Relaxed structures: Fm-3m TiC(100) on 6H SiC(10-10)

5 cells of TiC(100) on 1 of SiC(10-10), with [011] along [1-210]; the film is strained by +0.5% and −1.4% in the plane and +0.4% along its normal. The learned potential PET-MAD placed the film on the substrate, for up to three pairs of terminations. DFT then relaxed up to 6 Å on each side of the interface, with the rest of the substrate held and the rest of the film rigid, and the same atoms of each slab alone.

The interface (72 C, 42 Si and 30 Ti atoms), relaxed in r2SCAN+rVV10:
144
Lattice="3.0743 0 0 0 15.0858 0 0 0 44.8" pbc="T T F"
Si 1.538 5.045 7.299
C 1.537 11.921 7.322
C 1.533 6.829 7.439
Si 1.532 10.199 7.568
Si 3.07 7.479 8.121
C 3.07 9.378 8.155
C 0.001 1.846 8.334
Si 3.073 0.132 8.46
Si 1.537 2.516 9.034
Si 1.536 12.536 9.031
C 1.538 4.379 9.102
C 1.537 14.413 9.061
Si 0.001 5.031 9.967
C 3.073 6.912 9.979
Si 3.073 10.065 9.994
C 3.074 11.944 9.972
Si 1.535 7.527 10.849
Si 1.537 0.032 10.891
C 1.537 1.903 10.881
C 1.536 9.428 10.852
Si 3.074 2.523 11.744
Si 3.074 12.567 11.742
C 3.074 14.45 11.741
C 0.001 4.409 11.751
Si 1.537 5.031 12.634
C 1.537 6.916 12.634
Si 1.537 10.062 12.634
C 1.537 11.948 12.634
Si 0 0.004 13.522
C 0 1.895 13.522
Si 0 7.547 13.522
C 0 9.438 13.522
Si 1.537 2.519 14.409
C 1.537 4.405 14.409
Si 1.537 12.574 14.409
C 1.537 14.459 14.409
Si 0 5.031 15.296
C 0 6.916 15.296
Si 0 10.062 15.296
C 0 11.948 15.296
Si 1.537 0.004 16.184
C 1.537 1.895 16.184
Si 1.537 7.547 16.184
C 1.537 9.438 16.184
Si 0 2.519 17.071
C 0 4.405 17.071
Si 0 12.574 17.071
C 0 14.459 17.071
Si 1.537 5.031 17.959
C 1.537 6.916 17.959
Si 1.537 10.062 17.959
C 1.537 11.948 17.959
Si 0 0.004 18.846
C 0 1.895 18.846
Si 0 7.547 18.846
C 0 9.438 18.846
Si 1.537 2.519 19.734
C 1.537 4.405 19.734
Si 1.537 12.574 19.734
C 1.537 14.459 19.734
Si 0 5.035 20.647
C 0 6.914 20.648
Si 0 10.05 20.611
C 0 11.943 20.59
Si 1.537 0.015 21.503
C 1.537 1.908 21.514
Si 1.537 7.563 21.535
C 1.537 9.437 21.486
Si 0 12.559 22.334
Si 0 2.546 22.393
C 0 14.441 22.391
C 0 4.437 22.467
C 1.537 11.919 23.161
Si 1.537 10.054 23.269
Si 1.537 5.106 23.386
C 1.537 6.982 23.372
C 0 9.552 24.133
C 0 1.852 24.151
Si 0 7.736 24.197
Si 0 15.047 24.15
Si 1.537 12.408 24.896
Si 1.537 2.57 25.009
C 1.537 14.347 25.127
C 1.537 4.455 25.163
C 1.537 5.284 26.385
Ti 3.074 9.778 26.404
C 1.537 8.275 26.548
C 1.537 11.434 26.497
C 1.537 14.451 26.693
C 1.537 2.294 26.812
Ti 3.074 3.852 26.831
Ti 3.074 6.836 26.754
Ti 3.074 12.904 26.901
Ti 3.074 0.852 26.965
C 3.074 6.84 28.797
Ti 1.537 8.371 28.818
C 3.074 9.85 28.758
Ti 1.537 11.302 28.841
C 3.074 0.807 28.926
C 3.074 3.849 28.904
Ti 1.537 5.333 28.929
C 3.074 12.851 28.884
Ti 1.537 2.352 28.977
Ti 1.537 14.369 28.965
C 1.537 5.346 31.02
Ti 3.074 6.858 31.04
C 1.537 8.346 30.991
Ti 3.074 9.847 31.011
C 1.537 11.352 31.004
C 1.537 14.368 31.038
Ti 3.074 0.806 31.084
C 1.537 2.318 31.062
Ti 3.074 3.838 31.071
Ti 3.074 12.844 31.061
C 0 0.802 33.208
Ti 1.536 2.314 33.2
C 0 3.819 33.208
Ti 1.536 5.331 33.2
C 0 6.836 33.208
Ti 1.536 8.348 33.2
C 0 9.853 33.208
Ti 1.536 11.365 33.2
C 0 12.871 33.208
Ti 1.536 14.382 33.2
Ti 3.074 0.805 35.348
Ti 3.074 3.822 35.348
Ti 3.074 6.839 35.348
Ti 3.074 9.856 35.348
Ti 3.074 12.873 35.348
C 1.536 2.311 35.365
C 1.536 5.328 35.365
C 1.536 8.345 35.365
C 1.536 11.362 35.365
C 1.536 14.379 35.365
Ti 1.536 2.312 37.441
Ti 1.536 5.329 37.441
Ti 1.536 8.346 37.441
Ti 1.536 11.364 37.441
Ti 1.536 14.381 37.441
C 3.074 0.803 37.544
C 3.074 3.82 37.544
C 3.074 6.837 37.544
C 3.074 9.854 37.544
C 3.074 12.872 37.544

The strained slab of Fm-3m TiC(100) alone (30 C and 30 Ti atoms), relaxed in r2SCAN+rVV10:
60
Lattice="3.0743 0 0 0 15.0858 0 0 0 24" pbc="T T F"
C 1.536 2.329 6.557
C 1.536 5.346 6.557
C 1.536 8.364 6.557
C 1.536 11.38 6.557
C 1.536 14.398 6.557
Ti 3.074 0.821 6.661
Ti 3.074 3.838 6.661
Ti 3.074 6.855 6.66
Ti 3.074 9.872 6.66
Ti 3.074 12.889 6.661
C 3.074 0.82 8.739
C 3.074 3.838 8.74
C 3.074 6.855 8.739
C 3.074 9.872 8.739
C 3.074 12.889 8.74
Ti 1.537 2.329 8.773
Ti 1.536 5.347 8.773
Ti 1.537 8.364 8.773
Ti 1.537 11.381 8.773
Ti 1.537 14.398 8.773
Ti 3.074 0.821 10.923
C 1.537 2.329 10.907
Ti 0 3.838 10.923
C 1.537 5.346 10.907
Ti 0 6.855 10.923
C 1.537 8.363 10.907
Ti 3.074 9.872 10.923
C 1.537 11.38 10.907
Ti 3.074 12.889 10.923
C 1.537 14.398 10.907
C 0 0.819 13.089
Ti 1.537 2.33 13.081
C 0 3.836 13.089
Ti 1.537 5.348 13.081
C 0 6.853 13.089
Ti 1.537 8.365 13.081
C 0 9.87 13.089
Ti 1.537 11.382 13.081
C 0 12.887 13.089
Ti 1.537 14.399 13.081
Ti 3.074 0.822 15.229
C 1.536 2.328 15.246
Ti 3.074 3.839 15.229
C 1.536 5.345 15.246
Ti 3.074 6.856 15.229
C 1.536 8.362 15.246
Ti 3.074 9.873 15.229
C 1.536 11.379 15.246
Ti 3.074 12.89 15.229
C 1.536 14.396 15.246
Ti 1.536 2.329 17.323
Ti 1.536 5.346 17.323
Ti 1.536 8.363 17.323
Ti 1.536 11.38 17.323
Ti 1.536 14.398 17.323
C 0 0.82 17.425
C 0 3.837 17.425
C 0 6.854 17.425
C 0 9.871 17.425
C 0 12.888 17.425

The interface (72 C, 42 Si and 30 Ti atoms), relaxed in r2SCAN+rVV10:
144
Lattice="3.0743 0 0 0 15.0858 0 0 0 44.8" pbc="T T F"
C 1.539 1.813 7.143
Si 1.536 0.103 7.214
Si 0 2.552 7.785
C 0.001 14.342 7.797
Si 3.072 12.49 7.894
C 3.072 4.348 8.019
Si 1.535 5.103 8.632
C 1.536 11.892 8.765
C 1.534 6.904 8.887
Si 1.535 10.034 8.906
Si 3.071 7.5 9.604
Si 0.001 0.03 9.678
C 0.001 1.878 9.667
C 3.072 9.418 9.678
Si 1.538 2.534 10.523
C 1.538 4.403 10.548
C 1.538 14.433 10.52
Si 1.536 12.566 10.564
Si 0 5.029 11.407
C 3.074 11.932 11.425
C 3.074 6.921 11.452
Si 3.073 10.047 11.471
Si 1.537 0.019 12.322
C 1.537 1.891 12.319
Si 1.536 7.52 12.312
C 1.536 9.431 12.321
Si 0 2.519 13.205
C 0 4.405 13.205
Si 0 12.574 13.205
C 0 14.459 13.205
Si 1.537 5.031 14.092
C 1.537 6.916 14.092
Si 1.537 10.062 14.092
C 1.537 11.948 14.092
Si 0 0.004 14.98
C 0 1.895 14.98
Si 0 7.547 14.98
C 0 9.438 14.98
Si 1.537 2.519 15.867
C 1.537 4.405 15.867
Si 1.537 12.574 15.867
C 1.537 14.459 15.867
Si 0 5.031 16.755
C 0 6.916 16.755
Si 0 10.062 16.755
C 0 11.948 16.755
Si 1.537 0.004 17.642
C 1.537 1.895 17.642
Si 1.537 7.547 17.642
C 1.537 9.438 17.642
Si 0 2.519 18.529
C 0 4.405 18.529
Si 0 12.574 18.529
C 0 14.459 18.529
Si 1.537 5.031 19.417
C 1.537 6.916 19.417
Si 1.537 10.062 19.417
C 1.537 11.948 19.417
Si 0.005 0.007 20.329
C 0.005 1.902 20.344
Si 3.073 7.543 20.279
C 3.074 9.427 20.276
C 1.542 4.388 21.197
Si 1.541 12.604 21.2
C 1.542 14.485 21.208
Si 1.541 2.498 21.269
C 0.002 6.885 22.048
Si 3.073 10.107 22.011
Si 0.004 4.987 22.073
C 0.003 11.974 22.068
Si 1.538 7.548 22.862
C 1.535 9.425 22.869
Si 1.543 0.022 23.05
C 1.542 1.91 23.107
C 0.007 14.499 23.825
C 0.006 4.371 23.878
Si 0.002 12.677 23.895
Si 0.004 2.419 24.09
Si 1.537 10.261 24.516
Si 1.544 5.024 24.683
C 1.539 6.941 24.663
C 1.538 12.027 24.662
Si 0 7.738 25.389
C 3.074 9.664 25.46
C 0.003 1.821 26.059
Ti 1.508 0.118 26.523
C 3.073 10.573 26.803
Ti 1.532 12.249 26.816
C 3.066 13.752 26.77
Ti 1.535 3.2 26.868
C 3.068 4.683 26.883
Ti 1.533 6.127 27.148
C 3.071 7.606 27.181
Ti 1.534 9.151 27.208
C 1.528 0.176 28.869
C 1.532 3.098 28.966
C 1.532 12.217 29.002
Ti 3.068 13.749 28.961
Ti 3.069 1.614 29.096
Ti 3.068 4.603 29.14
Ti 3.071 10.736 29.12
C 1.532 6.116 29.171
Ti 3.071 7.642 29.243
C 1.533 9.19 29.179
Ti 1.532 0.111 31.23
C 3.069 1.619 31.187
C 3.07 10.709 31.241
Ti 1.533 12.223 31.231
C 3.069 13.723 31.186
Ti 1.532 3.121 31.266
C 3.07 4.615 31.251
Ti 1.533 6.136 31.295
C 3.07 7.666 31.308
Ti 1.534 9.199 31.297
C 1.533 0.12 33.422
Ti 3.07 1.632 33.413
C 1.533 3.137 33.422
Ti 3.07 4.649 33.413
C 1.533 6.154 33.422
Ti 3.07 7.666 33.413
C 1.533 9.171 33.422
Ti 3.07 10.683 33.413
C 1.533 12.188 33.422
Ti 3.07 13.7 33.413
Ti 1.533 0.123 35.562
C 3.069 1.629 35.579
Ti 1.533 3.14 35.562
C 3.069 4.646 35.579
Ti 1.533 6.157 35.562
C 3.069 7.663 35.579
Ti 1.533 9.174 35.562
C 3.069 10.68 35.579
Ti 1.533 12.191 35.562
C 3.069 13.697 35.579
Ti 3.07 1.63 37.655
Ti 3.07 4.647 37.655
Ti 3.07 7.664 37.655
Ti 3.07 10.682 37.655
Ti 3.07 13.699 37.655
C 1.533 0.121 37.758
C 1.533 3.138 37.758
C 1.533 6.155 37.758
C 1.533 9.172 37.758
C 1.533 12.19 37.758

The interface (72 C, 42 Si and 30 Ti atoms), relaxed in r2SCAN+rVV10:
144
Lattice="3.0743 0 0 0 15.0858 0 0 0 44.8" pbc="T T F"
Si 3.066 12.787 6.863
C 1.531 11.799 7.438
Si 1.53 9.98 7.684
C 1.536 5.955 8.185
C 3.067 9.108 8.157
Si 0.001 0.016 8.392
C 3.073 1.814 8.39
Si 3.072 7.008 8.413
Si 1.535 2.582 8.995
C 1.535 4.7 9.106
C 1.538 14.396 9.218
Si 1.537 12.525 9.277
C 0 11.881 10.118
Si 3.073 5.052 10.193
Si 3.074 9.995 10.154
C 0.001 6.914 10.27
C 1.538 1.963 10.946
Si 1.538 0.061 10.99
C 1.537 9.413 11.007
Si 1.537 7.526 11.067
Si 0 2.513 11.872
C 0 4.388 11.926
Si 0 12.585 11.918
C 0.001 14.475 11.881
Si 1.537 5.031 12.801
C 1.537 6.916 12.801
Si 1.537 10.062 12.801
C 1.537 11.948 12.801
Si 0 0.004 13.688
C 0 1.895 13.688
Si 0 7.547 13.688
C 0 9.438 13.688
Si 1.537 2.519 14.576
C 1.537 4.405 14.576
Si 1.537 12.574 14.576
C 1.537 14.459 14.576
Si 0 5.031 15.463
C 0 6.916 15.463
Si 0 10.062 15.463
C 0 11.948 15.463
Si 1.537 0.004 16.351
C 1.537 1.895 16.351
Si 1.537 7.547 16.351
C 1.537 9.438 16.351
Si 0 2.519 17.238
C 0 4.405 17.238
Si 0 12.574 17.238
C 0 14.459 17.238
Si 1.537 5.031 18.126
C 1.537 6.916 18.126
Si 1.537 10.062 18.126
C 1.537 11.948 18.126
Si 0 0.004 19.013
C 0 1.895 19.013
Si 0 7.547 19.013
C 0 9.438 19.013
Si 1.537 2.519 19.901
C 1.537 4.405 19.901
Si 1.537 12.574 19.901
C 1.537 14.459 19.901
Si 3.06 5.051 20.722
C 0.003 6.926 20.763
Si 0.017 10.086 20.839
C 0.004 11.969 20.793
Si 1.543 7.598 21.634
C 1.553 1.863 21.669
C 1.56 9.463 21.73
Si 1.565 15.053 21.719
C 2.984 4.375 22.441
Si 0.016 2.494 22.525
Si 0.024 12.53 22.663
C 0.041 14.439 22.655
Si 1.424 5.038 23.235
C 1.528 6.901 23.356
C 1.56 11.87 23.397
Si 1.595 10.04 23.673
C 0.083 1.901 24.331
Si 0.01 7.536 24.276
Si 0.064 15.052 24.448
C 0.068 9.368 24.503
C 1.266 4.466 24.988
Si 1.637 2.616 25.162
Si 2.744 5.447 25.542
C 1.623 14.626 25.517
Ti 0.467 9.893 26.883
C 1.982 14.442 26.935
C 2.041 2.412 27.035
C 2.038 11.422 26.988
Ti 0.516 12.848 27.056
Ti 0.506 0.912 27.197
C 2.057 8.427 27.16
C 2.212 5.452 27.321
Ti 0.662 3.961 27.402
Ti 0.566 7.032 27.363
C 0.526 0.879 29.236
Ti 2.06 11.425 29.237
C 0.516 12.948 29.18
Ti 2.029 14.429 29.216
C 0.526 9.965 29.261
Ti 2.075 2.38 29.381
C 0.576 3.906 29.38
Ti 2.136 5.465 29.436
C 0.568 6.968 29.387
Ti 2.081 8.508 29.355
C 2.07 11.473 31.435
Ti 0.532 12.963 31.432
C 2.065 14.461 31.418
Ti 0.538 0.865 31.468
C 2.08 2.384 31.467
Ti 0.552 3.909 31.518
C 2.096 5.426 31.516
Ti 0.552 6.96 31.515
C 2.081 8.466 31.488
Ti 0.536 9.975 31.475
C 0.542 0.897 33.646
Ti 2.079 2.409 33.638
C 0.542 3.914 33.646
Ti 2.079 5.426 33.638
C 0.542 6.931 33.646
Ti 2.079 8.443 33.638
C 0.542 9.948 33.646
Ti 2.079 11.46 33.638
C 0.542 12.966 33.646
Ti 2.079 14.477 33.638
Ti 0.541 0.9 35.786
C 2.078 2.406 35.804
Ti 0.541 3.917 35.786
C 2.078 5.423 35.804
Ti 0.541 6.934 35.786
C 2.078 8.44 35.804
Ti 0.541 9.951 35.786
C 2.078 11.457 35.804
Ti 0.541 12.968 35.786
C 2.078 14.474 35.804
Ti 2.078 2.407 37.88
Ti 2.078 5.424 37.88
Ti 2.078 8.441 37.88
Ti 2.078 11.459 37.88
Ti 2.078 14.476 37.88
C 0.541 0.898 37.983
C 0.541 3.915 37.983
C 0.541 6.932 37.983
C 0.541 9.949 37.983
C 0.541 12.967 37.983
